Relaxed surfaces of AgTe5Ta35Se5 (P4)

Miller indices refer to the conventional cell with roughly a = 7.5 Å, c = 16.1 Å. A slab's termination, or an adsorbate's site, needn't be the most stable one. Unless it was free, the lattice is the bulk crystal's, which may come from another functional.

A (001) slab (1 Ag, 5 Se, 35 Ta and 5 Te atoms), relaxed in r2SCAN+rVV10 with the first 20 atoms held:
46
Lattice="7.5414 0 0 0 7.5414 0 0 0 29.2094" pbc="T T F"
Ta 5.276 0.753 12.532
Ta 0.753 2.265 12.532
Ta 3.771 3.771 12.526
Ta 6.788 5.276 12.532
Ta 2.265 6.788 12.532
Ta 0 0 14.109
Ta 3.017 1.509 14.11
Ta 6.032 3.017 14.11
Ta 1.509 4.525 14.11
Ta 4.525 6.032 14.11
Ta 5.283 0.753 15.718
Ta 0.753 2.259 15.718
Ta 3.771 3.771 15.712
Ta 6.789 5.283 15.718
Ta 2.259 6.789 15.718
Ta 0 0 17.341
Ta 3.017 1.509 17.332
Ta 6.032 3.017 17.332
Ta 1.509 4.524 17.332
Ta 4.524 6.032 17.332
Ag 0 0 7.561
Te 5.282 0.752 9.373
Te 0.752 2.26 9.373
Te 3.771 3.771 9.409
Te 6.789 5.282 9.373
Te 2.26 6.789 9.373
Ta 0 0 10.987
Ta 2.993 1.501 10.967
Ta 6.041 2.993 10.967
Ta 1.501 4.548 10.967
Ta 4.548 6.041 10.967
Ta 5.279 0.755 18.907
Ta 0.755 2.263 18.907
Ta 3.771 3.771 18.906
Ta 6.787 5.279 18.907
Ta 2.263 6.787 18.907
Ta 0 0 20.518
Ta 3.016 1.509 20.518
Ta 6.032 3.016 20.518
Ta 1.509 4.525 20.518
Ta 4.525 6.032 20.518
Se 5.278 0.754 21.754
Se 0.754 2.263 21.754
Se 3.771 3.771 21.754
Se 6.787 5.278 21.754
Se 2.263 6.787 21.754

A (130) slab (5 Ag, 25 Se, 175 Ta and 25 Te atoms), relaxed in r2SCAN+rVV10:
230
Lattice="16.1654 0 0 0 23.848 0 0 0 24.4764" pbc="T T F"
Te 3.276 11.925 5.458
Te 2.627 16.625 6.273
Te 2.531 2.416 6.443
Te 2.479 7.218 6.522
Te 2.329 21.447 6.625
Se 13.608 2.398 7.076
Se 13.624 7.162 7.096
Se 13.67 11.92 7.082
Se 13.639 16.68 7.07
Se 13.748 21.46 7.098
Ta 3.585 9.651 7.427
Ta 3.609 14.218 7.383
Ta 3.542 19.014 7.434
Ta 3.549 0.014 7.472
Ta 3.587 4.812 7.464
Ta 5.083 2.403 7.606
Ta 11.031 2.379 7.637
Ta 5.06 7.208 7.631
Ag 1.63 11.94 7.635
Ta 5.073 11.929 7.648
Ta 5.072 16.648 7.616
Ta 11.065 16.692 7.642
Ta 5.019 21.44 7.598
Ta 11.116 21.455 7.647
Ta 8.059 2.383 7.74
Ta 6.512 4.799 7.728
Ta 9.613 4.78 7.746
Ta 12.607 4.781 7.65
Ta 11.038 7.17 7.651
Ta 12.649 9.549 7.673
Ta 11.077 11.922 7.653
Ta 6.533 14.298 7.749
Ta 12.65 14.298 7.669
Ta 8.081 16.697 7.736
Ta 6.483 19.058 7.706
Ta 9.676 19.083 7.742
Ta 12.685 19.071 7.666
Ta 6.491 23.839 7.717
Ta 9.649 23.826 7.74
Ta 12.661 23.844 7.666
Ta 8.059 7.175 7.763
Ta 6.514 9.56 7.758
Ta 9.629 9.558 7.768
Ta 8.067 11.923 7.768
Ta 9.642 14.299 7.761
Ta 8.06 21.449 7.756
Ag 16.123 21.458 8.874
Te 1.688 9.616 9.537
Te 1.715 14.278 9.497
Te 1.667 18.984 9.537
Te 1.66 0.064 9.571
Te 1.68 4.763 9.569
Ta 3.082 21.447 9.616
Ta 3.258 2.409 9.718
Ta 3.191 7.172 9.707
Se 14.215 0.015 9.806
Ta 12.951 2.399 9.819
Se 14.195 4.776 9.797
Ta 12.968 7.154 9.832
Se 14.207 9.538 9.813
Ta 12.972 11.924 9.82
Se 14.215 14.304 9.809
Ta 3.279 16.666 9.775
Ta 12.97 16.684 9.824
Se 14.235 19.065 9.812
Ta 13.072 21.46 9.818
Ta 4.777 0 9.885
Ta 11.319 0.004 9.94
Ta 4.785 4.791 9.899
Ta 11.299 4.773 9.945
Ta 4.778 9.553 9.92
Ta 3.319 11.935 9.931
Ta 4.796 14.304 9.905
Ta 4.777 19.053 9.873
Ta 11.335 19.065 9.944
Ta 6.417 2.392 10.009
Ta 9.674 2.387 10.014
Ta 8.045 4.775 10.019
Ta 6.404 7.17 10.033
Ta 9.68 7.161 10.036
Ta 11.308 9.546 9.964
Ta 9.683 11.928 10.038
Ta 8.068 14.311 10.043
Ta 11.318 14.307 9.96
Ta 6.428 16.682 10.013
Ta 9.69 16.69 10.015
Ta 8.059 19.074 9.978
Ta 6.392 21.45 9.966
Ta 9.718 21.456 9.989
Ta 8.051 23.842 9.984
Ta 8.054 9.545 10.051
Ta 6.413 11.93 10.071
Te 1.614 21.433 12.127
Ta 4.671 2.381 12.23
Ta 8.059 2.383 12.225
Ta 11.399 2.38 12.229
Se 14.208 2.365 12.23
Ta 3.073 4.77 12.238
Ta 6.306 4.77 12.238
Ta 9.779 4.77 12.238
Ta 13.09 4.77 12.238
Ag 16.099 4.77 12.238
Te 1.656 7.208 12.19
Ta 4.671 7.158 12.246
Ta 11.399 7.16 12.247
Se 14.208 7.175 12.246
Ta 13.037 9.563 12.245
Se 14.248 11.926 12.235
Ta 13.063 14.303 12.247
Te 1.633 16.694 12.238
Ta 4.696 16.694 12.238
Ta 8.079 16.694 12.238
Ta 11.41 16.694 12.238
Se 14.223 16.694 12.238
Ta 3.124 19.066 12.197
Ta 6.331 19.069 12.211
Ta 9.787 19.078 12.218
Ta 13.063 19.085 12.23
Ta 4.681 21.449 12.157
Ta 8.072 21.455 12.189
Ta 11.417 21.46 12.223
Se 14.248 21.461 12.241
Ta 3.124 23.812 12.195
Ta 6.32 23.84 12.209
Ta 9.775 23.838 12.214
Ta 13.037 23.824 12.231
Te 1.656 2.331 12.287
Ta 8.059 7.156 12.251
Ta 6.32 9.547 12.267
Ta 9.775 9.549 12.262
Ta 3.124 9.576 12.281
Ta 4.681 11.938 12.319
Ta 8.072 11.932 12.288
Ta 11.417 11.927 12.254
Te 1.614 11.955 12.35
Ta 3.124 14.321 12.28
Ta 6.331 14.319 12.266
Ta 9.787 14.309 12.258
Ta 6.404 2.369 14.444
Ta 9.68 2.378 14.44
Ta 8.068 19.077 14.434
Ta 6.413 21.457 14.405
Ta 9.683 21.46 14.439
Ta 8.054 23.842 14.426
Ta 8.045 4.764 14.457
Ta 11.299 4.766 14.531
Ta 6.417 7.147 14.467
Ta 9.674 7.152 14.463
Ta 8.051 9.545 14.492
Ta 11.319 9.535 14.537
Ta 6.392 11.937 14.511
Ta 9.718 11.931 14.487
Ta 8.059 14.314 14.499
Ta 11.335 14.322 14.533
Ta 6.428 16.705 14.464
Ta 9.69 16.697 14.461
Ta 11.318 19.08 14.517
Ta 3.319 21.452 14.545
Ta 11.308 23.842 14.512
Ta 12.968 2.385 14.644
Ta 4.785 4.748 14.578
Ta 4.777 9.54 14.591
Ta 4.777 14.334 14.603
Ta 4.796 19.083 14.572
Ta 4.778 23.834 14.556
Se 14.207 0.001 14.663
Se 14.195 4.763 14.68
Ta 12.951 7.141 14.657
Se 14.215 9.525 14.671
Ta 13.072 11.927 14.658
Se 14.235 14.323 14.665
Ta 3.279 16.721 14.702
Ta 12.97 16.704 14.652
Se 14.215 19.083 14.667
Ta 12.972 21.463 14.656
Ta 3.191 2.367 14.769
Ta 3.258 7.13 14.758
Te 1.68 4.777 14.907
Te 1.66 9.475 14.906
Ta 3.082 11.941 14.861
Te 1.667 14.403 14.94
Te 1.688 23.771 14.939
Te 1.715 19.109 14.979
Ag 16.123 11.929 15.602
Ta 8.059 2.365 16.713
Ta 6.512 4.741 16.749
Ta 9.613 4.759 16.73
Ta 8.059 7.156 16.736
Ta 9.649 9.561 16.736
Ta 8.06 11.938 16.72
Ta 9.676 14.305 16.734
Ta 8.081 16.69 16.74
Ta 6.533 19.089 16.727
Ta 9.642 19.088 16.715
Ta 8.067 21.464 16.708
Ta 6.514 23.827 16.718
Ta 9.629 23.83 16.709
Ta 5.06 2.331 16.845
Ta 11.038 2.369 16.825
Ta 12.607 4.758 16.826
Ta 11.031 7.16 16.839
Ta 6.491 9.548 16.759
Ta 12.661 9.543 16.811
Ta 11.116 11.932 16.83
Ta 6.483 14.329 16.77
Ta 12.685 14.316 16.81
Ta 11.065 16.696 16.834
Ta 12.65 19.089 16.807
Ag 1.63 21.447 16.842
Ta 5.073 21.459 16.829
Ta 11.077 21.465 16.824
Ta 12.649 23.839 16.803
Ta 5.083 7.136 16.87
Ta 5.019 11.947 16.879
Ta 5.072 16.739 16.86
Ta 3.587 4.728 17.013
Ta 3.549 9.526 17.004
Ta 3.542 14.373 17.042
Ta 3.585 23.736 17.049
Ta 3.609 19.169 17.094
Se 13.624 2.377 17.38
Se 13.608 7.141 17.4
Se 13.748 11.927 17.378
Se 13.639 16.707 17.407
Se 13.67 21.467 17.395
Te 2.329 11.94 17.851
Te 2.479 2.321 17.954
Te 2.531 7.123 18.033
Te 2.627 16.762 18.203
Te 3.276 21.462 19.018

A (001) slab (1 Ag, 5 Se, 35 Ta and 5 Te atoms), relaxed in r2SCAN+rVV10 with the first 20 atoms held:
46
Lattice="7.5414 0 0 0 7.5414 0 0 0 29.1264" pbc="T T F"
Ta 0 0 12.17
Ta 3.017 1.509 12.171
Ta 6.032 3.017 12.171
Ta 1.509 4.525 12.171
Ta 4.525 6.032 12.171
Ta 5.283 0.753 13.779
Ta 0.753 2.259 13.779
Ta 3.771 3.771 13.773
Ta 6.789 5.283 13.779
Ta 2.259 6.789 13.779
Ta 0 0 15.402
Ta 3.017 1.509 15.393
Ta 6.032 3.017 15.393
Ta 1.509 4.524 15.393
Ta 4.524 6.032 15.393
Ta 5.276 0.755 16.962
Ta 0.755 2.266 16.962
Ta 3.771 3.771 16.962
Ta 6.787 5.276 16.962
Ta 2.266 6.787 16.962
Te 5.279 0.754 7.462
Te 0.754 2.262 7.462
Te 3.771 3.771 7.461
Te 6.787 5.279 7.462
Te 2.262 6.787 7.462
Ta 0 0 9.042
Ta 3.017 1.508 9.042
Ta 6.033 3.017 9.042
Ta 1.508 4.525 9.042
Ta 4.525 6.033 9.042
Ta 5.279 0.754 10.589
Ta 0.754 2.262 10.589
Ta 3.771 3.771 10.587
Ta 6.787 5.279 10.589
Ta 2.262 6.787 10.589
Ta 2.991 1.51 18.566
Ta 6.031 2.991 18.566
Ta 1.51 4.551 18.566
Ta 4.551 6.031 18.566
Ta 0 0 18.658
Se 5.256 0.756 19.828
Se 0.756 2.285 19.828
Se 3.771 3.771 19.797
Se 6.785 5.256 19.828
Se 2.285 6.785 19.828
Ag 0 0 21.573

A (210) slab (4 Ag, 20 Se, 140 Ta and 20 Te atoms), relaxed in r2SCAN+rVV10 with the first 67 atoms held:
184
Lattice="16.1654 0 0 0 16.8631 0 0 0 28.4188" pbc="T T F"
Ta 6.495 0 12.524
Ta 9.717 0.001 12.524
Ta 3.36 3.367 12.508
Ta 6.495 3.372 12.524
Ta 9.717 3.372 12.524
Ta 12.894 3.36 12.509
Ta 6.495 6.746 12.523
Ta 9.717 6.746 12.522
Ta 3.36 6.751 12.538
Ta 12.894 6.757 12.537
Ta 3.36 10.133 12.517
Ta 6.495 10.117 12.522
Ta 9.717 10.117 12.523
Ta 12.894 10.132 12.511
Ta 3.357 13.49 12.523
Ta 6.494 13.49 12.523
Ta 9.726 13.49 12.523
Ta 12.945 13.49 12.523
Ag 16.001 13.49 12.523
Ta 3.36 16.848 12.529
Ta 12.894 16.849 12.535
Te 1.781 1.686 14.209
Ta 4.911 1.686 14.209
Ta 8.097 1.686 14.209
Ta 11.286 1.686 14.209
Se 14.14 1.686 14.209
Te 1.774 5.058 14.205
Ta 4.917 5.058 14.207
Ta 8.103 5.062 14.212
Ta 11.287 5.057 14.207
Se 14.144 5.053 14.195
Te 1.774 8.436 14.209
Ta 4.917 8.434 14.209
Ta 8.103 8.429 14.212
Ta 11.287 8.434 14.207
Se 14.144 8.446 14.203
Te 1.774 11.8 14.21
Ta 4.917 11.802 14.21
Ta 8.103 11.807 14.206
Ta 11.287 11.802 14.211
Se 14.144 11.79 14.216
Te 1.774 15.178 14.214
Ta 4.917 15.177 14.212
Ta 8.103 15.174 14.207
Ta 11.287 15.179 14.212
Se 14.144 15.183 14.224
Ta 3.36 0.006 15.911
Ta 6.495 0.001 15.895
Ta 9.717 0.001 15.895
Ta 12.894 0.012 15.91
Ta 3.36 3.388 15.89
Ta 6.495 3.372 15.895
Ta 9.717 3.372 15.895
Ta 12.894 3.387 15.883
Ta 3.357 6.745 15.896
Ta 6.494 6.745 15.896
Ta 9.726 6.745 15.896
Ta 12.945 6.745 15.896
Ag 16.001 6.745 15.896
Ta 3.36 10.103 15.902
Ta 6.495 10.118 15.897
Ta 9.717 10.119 15.896
Ta 12.894 10.104 15.908
Ta 3.36 13.484 15.881
Ta 6.495 13.49 15.896
Ta 9.717 13.49 15.896
Ta 12.894 13.478 15.882
Te 2.592 1.28 6.859
Te 2.597 5.47 6.865
Se 13.592 1.436 7.301
Se 13.583 5.312 7.302
Ta 5.202 1.946 7.523
Ta 5.207 4.799 7.525
Ta 8.151 1.977 7.616
Ta 11.083 1.987 7.586
Ta 8.149 4.761 7.618
Ta 11.074 4.751 7.578
Ag 0.657 3.37 7.928
Ta 3.353 3.374 8.943
Ta 6.6 0.049 9.122
Ta 9.684 0.059 9.13
Ta 12.953 3.375 9.103
Ta 6.598 6.702 9.122
Ta 9.693 6.688 9.132
Ta 3.682 6.777 9.102
Ta 3.918 10.027 9.124
Ta 3.889 13.576 9.147
Ta 3.678 16.837 9.092
Ta 12.662 6.774 9.232
Ta 12.653 16.835 9.222
Ta 12.415 10.02 9.263
Ta 6.6 10.127 9.257
Ta 9.678 10.116 9.286
Ta 6.598 13.472 9.272
Ta 9.696 13.462 9.295
Ta 12.453 13.581 9.291
Ta 6.564 3.37 9.377
Ta 9.684 3.372 9.409
Te 2.065 11.799 10.482
Te 1.876 1.651 10.628
Te 1.879 5.097 10.636
Te 2.008 8.477 10.577
Se 13.992 11.799 10.647
Te 1.995 15.136 10.581
Se 14.02 8.447 10.722
Se 14.032 15.17 10.727
Ta 4.908 1.679 10.809
Ta 11.311 1.677 10.844
Se 14.137 1.67 10.803
Ta 4.909 5.065 10.811
Ta 11.312 5.067 10.844
Se 14.138 5.069 10.809
Ta 8.11 1.636 10.902
Ta 8.112 5.111 10.902
Ta 5.034 8.435 10.872
Ta 8.105 8.412 10.855
Ta 11.189 8.424 10.895
Ta 5.014 11.804 10.867
Ta 8.11 11.803 10.907
Ta 11.212 11.799 10.902
Ta 5.037 15.18 10.866
Ta 8.116 15.193 10.855
Ta 11.188 15.188 10.893
Ta 8.113 1.716 17.472
Ta 8.115 5.048 17.537
Ta 5.025 8.428 17.546
Ta 11.198 8.424 17.522
Ta 5.024 11.808 17.547
Ta 11.194 11.811 17.529
Ta 8.11 15.143 17.531
Ta 4.847 1.695 17.608
Ta 11.372 1.694 17.563
Se 14.172 1.715 17.611
Ta 4.929 5.045 17.62
Ta 11.295 5.043 17.583
Se 14.147 5.065 17.611
Ta 8.117 8.401 17.552
Ta 8.102 11.841 17.552
Ta 4.901 15.177 17.614
Ta 11.316 15.173 17.567
Se 14.162 15.155 17.591
Se 14.039 8.455 17.697
Se 14.018 11.788 17.701
Te 1.848 1.71 17.772
Te 1.883 5.098 17.768
Te 1.989 8.475 17.838
Te 2 11.772 17.845
Te 1.859 15.132 17.762
Ta 9.714 0.029 19.035
Ta 6.554 0.033 19.058
Ta 6.558 3.271 19.143
Ta 9.718 3.255 19.143
Ta 6.609 10.124 19.115
Ta 9.663 10.137 19.096
Ta 12.432 10.117 19.113
Ta 12.685 6.774 19.176
Ta 3.892 10.123 19.244
Ta 12.685 13.485 19.173
Ta 12.936 3.438 19.336
Ta 6.608 6.705 19.265
Ta 9.69 6.685 19.258
Ta 3.649 6.786 19.32
Ta 3.653 13.458 19.32
Ta 6.584 13.564 19.297
Ta 9.705 13.581 19.283
Ta 13.018 16.857 19.305
Ta 3.382 3.439 19.52
Ta 3.292 16.843 19.502
Ag 0.084 0.459 20.232
Ta 8.164 4.776 20.719
Ta 11.203 1.385 20.789
Ta 5.131 1.463 20.806
Ta 8.185 1.561 20.821
Ta 11.103 4.845 20.761
Ta 5.248 4.883 20.816
Ta 8.17 15.53 20.775
Ta 11.113 15.458 20.842
Ta 5.218 15.423 20.875
Se 13.829 1.746 21.124
Se 13.58 5.379 21.137
Se 13.6 14.867 21.125
Te 2.344 1.766 21.54
Te 2.682 5.544 21.584
Te 2.631 14.717 21.556

A (121) slab (4 Ag, 20 Se, 140 Ta and 20 Te atoms), relaxed in r2SCAN+rVV10 with the first 92 atoms held:
184
Lattice="16.8631 0 0 6.7452 16.5135 0 0 0 30.0462" pbc="T T F"
Ta 10.118 5.669 12.049
Ta 12.475 7.312 12.047
Ta 14.84 8.961 12.047
Ta 17.201 10.566 12.04
Ta 19.557 12.213 12.017
Se 21.922 13.498 11.96
Te 3.032 0.842 12.072
Ta 5.382 2.46 12.077
Ta 7.755 4.055 12.058
Se 17.208 13.361 12.634
Te 15.177 0.71 12.737
Ta 17.546 2.322 12.743
Ta 3.034 3.918 12.715
Ta 5.396 5.532 12.708
Ta 7.761 7.175 12.707
Ta 10.118 8.832 12.709
Ta 12.482 10.429 12.696
Ta 14.858 12.072 12.692
Se 12.492 13.228 13.274
Te 10.458 0.565 13.399
Ta 12.808 2.189 13.376
Ta 15.177 3.774 13.376
Ta 17.537 5.394 13.37
Ta 3.036 7.036 13.372
Ta 5.396 8.686 13.366
Ta 7.754 10.291 13.358
Ta 10.118 11.983 13.366
Se 7.743 13.087 13.949
Ta 8.108 2.051 14.042
Ta 10.457 3.642 14.04
Ta 12.817 5.256 14.029
Ta 15.177 6.893 14.027
Ta 17.537 8.548 14.028
Ta 19.898 10.154 14.015
Ta 5.378 11.795 14.02
Ag 10.118 14.974 13.99
Te 5.737 0.429 14.053
Se 19.891 12.954 14.588
Te 1.008 0.29 14.719
Ta 3.373 1.909 14.71
Ta 5.735 3.505 14.696
Ta 8.095 5.118 14.691
Ta 10.455 6.762 14.684
Ta 12.817 8.411 14.688
Ta 15.177 10.015 14.678
Ta 17.542 11.654 14.694
Ta 5.729 6.623 15.349
Ta 8.094 8.273 15.349
Ta 10.456 9.877 15.342
Ta 12.812 11.524 15.319
Se 15.177 12.809 15.261
Te 13.15 0.153 15.373
Ta 15.5 1.772 15.378
Ta 17.873 3.366 15.36
Ta 3.373 4.98 15.35
Se 10.463 12.673 15.935
Te 8.432 0.021 16.038
Ta 10.801 1.633 16.044
Ta 13.151 3.229 16.017
Ta 15.514 4.843 16.01
Ta 17.879 6.486 16.009
Ta 3.373 8.144 16.01
Ta 5.737 9.74 15.998
Ta 8.113 11.383 15.993
Se 5.747 12.539 16.575
Ta 6.062 1.501 16.677
Ta 8.432 3.085 16.678
Ta 10.792 4.705 16.671
Ta 13.154 6.347 16.673
Ta 15.514 7.997 16.668
Ta 17.872 9.602 16.66
Ta 20.236 11.294 16.668
Te 10.458 16.39 16.7
Ta 1.363 1.362 17.343
Ta 3.712 2.953 17.341
Ta 6.072 4.568 17.331
Ta 8.432 6.204 17.328
Ta 10.792 7.86 17.329
Ta 13.152 9.465 17.316
Ta 15.496 11.106 17.321
Se 17.861 12.398 17.25
Ag 20.236 14.286 17.292
Te 22.6 16.253 17.355
Se 13.146 12.265 17.89
Ta 13.49 1.22 18.011
Ta 15.853 2.816 17.998
Ta 18.212 4.43 17.992
Ta 3.71 6.073 17.986
Ta 6.072 7.722 17.989
Ta 8.432 9.326 17.98
Ta 10.796 10.965 17.996
Te 17.872 16.114 18.021
Te 2.276 2.871 6.834
Te 14.362 2.682 7.225
Te 9.688 2.301 8.063
Ta 16.826 3.575 8.152
Ta 2.435 5.105 8.396
Ta 12.166 3.375 8.815
Ta 14.525 4.949 8.872
Ta 16.918 6.429 8.91
Te 5.116 1.864 9.062
Ta 19.28 8.006 9.113
Ta 7.48 3.205 9.523
Ta 9.81 4.749 9.495
Ta 12.162 6.239 9.545
Ta 16.931 9.483 9.539
Ta 14.551 7.879 9.55
Se 19.125 13.466 9.627
Ta 19.35 10.917 9.655
Te 17.146 1.37 9.873
Ta 2.715 2.925 9.925
Ta 14.499 10.822 10.042
Ta 5.017 4.572 10.121
Ta 7.432 6.084 10.182
Ta 9.791 7.716 10.21
Ta 12.153 9.344 10.183
Ta 16.806 12.506 10.2
Se 14.389 13.452 10.22
Ag 16.917 15.552 10.327
Te 12.468 1.136 10.513
Ta 14.82 2.803 10.654
Ta 17.201 4.34 10.748
Ta 5.029 7.607 10.729
Ta 9.772 10.693 10.733
Ta 7.421 9.222 10.836
Ta 12.127 12.289 10.847
Ta 2.672 5.966 10.902
Se 9.711 13.342 10.879
Ta 10.111 2.575 11.241
Te 7.779 0.986 11.287
Ta 12.481 4.194 11.404
Ta 5.012 10.655 11.388
Ta 14.842 5.828 11.477
Ta 17.179 7.464 11.451
Ta 7.424 12.177 11.51
Ta 19.556 9.05 11.555
Ta 11.145 2.778 18.548
Ta 13.509 4.334 18.566
Ta 15.865 5.946 18.592
Ta 18.209 7.573 18.553
Ta 20.57 9.198 18.606
Se 8.406 12.113 18.603
Ta 8.792 1.218 18.703
Ta 6.065 10.857 18.672
Ta 11.144 5.824 19.19
Ta 13.514 7.451 19.205
Ta 15.864 9.072 19.246
Se 20.583 12.035 19.25
Ta 4.05 1.1 19.279
Ta 6.397 2.636 19.282
Ta 8.731 4.146 19.274
Ta 18.24 10.718 19.336
Ta 4.034 4.018 19.835
Ta 11.151 8.857 19.826
Te 13.32 16.323 19.788
Ta 16.149 0.972 19.931
Ta 1.67 2.526 19.933
Ta 6.359 5.653 19.886
Ta 8.745 7.279 19.94
Se 15.864 11.905 19.902
Ta 13.489 10.665 20.011
Te 8.526 16.242 20.235
Ag 13.412 13.596 20.449
Ta 11.373 1.124 20.478
Ta 16.17 3.912 20.482
Ta 18.547 5.559 20.455
Ta 4.028 7.188 20.487
Ta 6.394 8.62 20.532
Ta 8.779 10.223 20.512
Ta 13.746 2.443 20.571
Se 11.086 11.624 20.588
Te 20.563 16.134 20.756
Ta 11.428 3.881 21.004
Ta 13.824 5.419 21.105
Ta 16.177 7.057 21.103
Ta 18.538 8.485 21.141
Ta 20.89 10.123 21.083
Se 6.461 11.094 21.468
Ta 11.467 6.869 21.654
Ta 16.176 10.016 21.719
Ta 13.804 8.347 21.792
Ta 11.5 9.599 22.249
Se 18.603 10.907 22.16
Se 13.879 10.846 22.738

A (211) slab (4 Ag, 20 Se, 140 Ta and 20 Te atoms), relaxed in r2SCAN+rVV10 with the first 72 atoms held:
184
Lattice="16.8631 0 0 -6.7452 16.5135 0 0 0 28.6865" pbc="T T F"
Ta -3.373 8.37 12.066
Ta 0.001 8.379 12.065
Ta 3.372 8.379 12.065
Ta 6.746 8.378 12.064
Ta 10.117 8.378 12.064
Te -5.063 16.499 12.094
Te -1.686 16.5 12.097
Te 1.686 16.492 12.094
Te 5.058 16.498 12.089
Te 8.436 16.499 12.092
Ta 13.49 5.219 12.724
Ta -0.014 5.271 12.725
Ta 3.36 5.266 12.7
Ta 6.757 5.272 12.727
Ta 10.132 5.266 12.701
Ta -5.062 13.422 12.735
Ta -1.686 13.423 12.737
Ta 1.686 13.428 12.734
Ta 5.058 13.422 12.732
Ta 8.434 13.422 12.734
Ag 13.49 2.228 13.348
Ta -1.689 10.303 13.383
Ta 1.686 10.309 13.384
Ta 5.062 10.304 13.388
Ta 8.429 10.304 13.389
Ta 11.807 10.303 13.383
Ta -1.684 7.187 14.038
Ta 1.686 7.187 14.036
Ta 5.057 7.186 14.033
Ta 8.434 7.186 14.034
Ta 11.802 7.187 14.038
Ta -3.379 15.288 14.053
Ta 0.006 15.294 14.082
Ta 3.388 15.29 14.062
Ta 6.745 15.293 14.067
Ta 10.103 15.292 14.074
Se -1.68 4.392 14.633
Se 1.686 4.393 14.619
Se 5.053 4.386 14.606
Se 8.446 4.388 14.613
Se 11.79 4.39 14.626
Ta -3.373 12.222 14.709
Ta 0.001 12.221 14.708
Ta 3.372 12.221 14.707
Ta 6.745 12.222 14.708
Ta 10.118 12.222 14.709
Te 1.686 0.668 15.396
Te 5.058 0.673 15.39
Te 8.436 0.674 15.394
Te 11.8 0.674 15.395
Te 15.178 0.675 15.399
Ta -3.373 9.067 15.367
Ta 0.001 9.067 15.366
Ta 3.372 9.067 15.366
Ta 6.745 9.059 15.368
Ta 10.119 9.067 15.367
Ta 6.745 5.908 16.025
Ta 0.012 5.961 16.029
Ta 3.387 5.955 16.003
Ta 10.104 5.96 16.027
Ta 13.478 5.955 16.001
Ta -5.059 14.117 16.035
Ta -1.687 14.111 16.034
Ta 1.689 14.111 16.036
Ta 5.056 14.111 16.037
Ta 8.432 14.112 16.039
Ag 6.745 2.917 16.649
Ta -1.683 10.993 16.69
Ta 1.684 10.993 16.69
Ta 5.062 10.992 16.684
Ta 8.428 10.992 16.684
Ta 11.804 10.998 16.686
Ta 3.377 13.239 7.536
Ta -0.021 13.258 7.541
Ta 6.748 13.25 7.544
Ta 10.127 13.26 7.539
Ta -3.367 13.34 7.564
Ta -0.012 10.727 8.231
Ta 3.381 10.702 8.224
Ta 6.738 10.711 8.224
Ta 10.127 10.73 8.226
Ta -3.371 10.764 8.227
Te 1.693 15.377 8.463
Te 5.059 15.383 8.487
Te 8.424 15.387 8.477
Te -5.075 15.455 8.493
Te -1.668 15.459 8.506
Ta -0.007 7.713 8.858
Ta 3.374 7.676 8.852
Ta 6.743 7.704 8.854
Ta 10.124 7.731 8.851
Ta 13.488 7.722 8.857
Ta 3.361 5.01 9.401
Ta 0.034 5.068 9.389
Ta 6.736 5.056 9.403
Ta 10.098 5.094 9.374
Ta 13.496 5.064 9.407
Ta -5.057 12.624 9.527
Ta -1.688 12.623 9.532
Ta 1.686 12.593 9.517
Ta 5.058 12.591 9.525
Ta 8.433 12.597 9.522
Ag 3.369 1.423 9.903
Ta -1.695 9.596 10.13
Ta 1.689 9.581 10.123
Ta 5.055 9.577 10.126
Ta 8.429 9.593 10.125
Ta 11.815 9.6 10.13
Ta 0 14.623 10.711
Ta 3.365 14.599 10.708
Ta 6.748 14.613 10.723
Ta 10.125 14.615 10.707
Ta -3.374 14.673 10.7
Ta -1.683 6.593 10.784
Ta 1.69 6.588 10.79
Ta 5.054 6.582 10.786
Ta 8.429 6.6 10.784
Ta 11.802 6.595 10.783
Se 1.681 3.8 11.134
Se 5.059 3.8 11.133
Se 8.434 3.836 11.118
Se 11.794 3.826 11.102
Se 15.188 3.827 11.117
Ta -3.374 11.5 11.476
Ta 0 11.486 11.474
Ta 3.372 11.484 11.474
Ta 6.744 11.484 11.476
Ta 10.122 11.489 11.474
Ta -1.688 7.815 17.331
Ta 1.69 7.815 17.332
Ta 5.057 7.8 17.33
Ta 8.432 7.814 17.322
Ta 11.802 7.813 17.326
Ag 0.005 2.636 17.485
Ta -3.366 16.083 17.473
Ta 0.003 16.122 17.461
Ta 3.371 16.064 17.479
Ta 6.73 16.068 17.467
Ta 10.125 16.091 17.474
Se -1.669 5.029 17.933
Se 1.673 5.032 17.946
Se 5.051 5.027 17.925
Se 8.442 5.013 17.94
Se 11.795 5.047 17.911
Ta 0 12.846 17.95
Ta 6.744 12.845 17.957
Ta 10.122 12.849 17.954
Ta -3.368 12.872 17.96
Ta 3.363 12.865 17.956
Ta -3.374 9.755 18.491
Ta 3.375 9.753 18.486
Ta 6.71 9.687 18.599
Ta 10.142 9.69 18.606
Ta 0 9.653 18.656
Ta 5.068 14.63 19.096
Ta -5.077 14.654 19.081
Ta -1.655 14.661 19.075
Ta 1.645 14.669 19.076
Ta 8.444 14.654 19.074
Te 5.063 0.978 19.249
Te 8.454 0.989 19.242
Te 11.785 0.909 19.303
Te 1.738 0.966 19.286
Te 15.113 0.969 19.271
Ta -0.001 6.611 19.339
Ta 6.768 6.538 19.369
Ta 3.382 6.574 19.385
Ta 10.109 6.573 19.37
Ta 13.486 6.56 19.376
Ta -1.701 11.543 19.736
Ta 1.709 11.537 19.739
Ta 8.431 11.534 19.699
Ta 11.849 11.553 19.75
Ta 5.005 11.547 19.756
Ta 8.397 8.496 20.314
Ta 12.069 8.622 20.448
Ta -1.979 8.634 20.457
Ta 1.98 8.64 20.465
Ta 4.785 8.644 20.463
Se 8.441 6.061 21.281
Se -1.645 6.223 21.304
Se 1.644 6.227 21.307
Se 5.1 6.232 21.327
Se 11.776 6.204 21.318
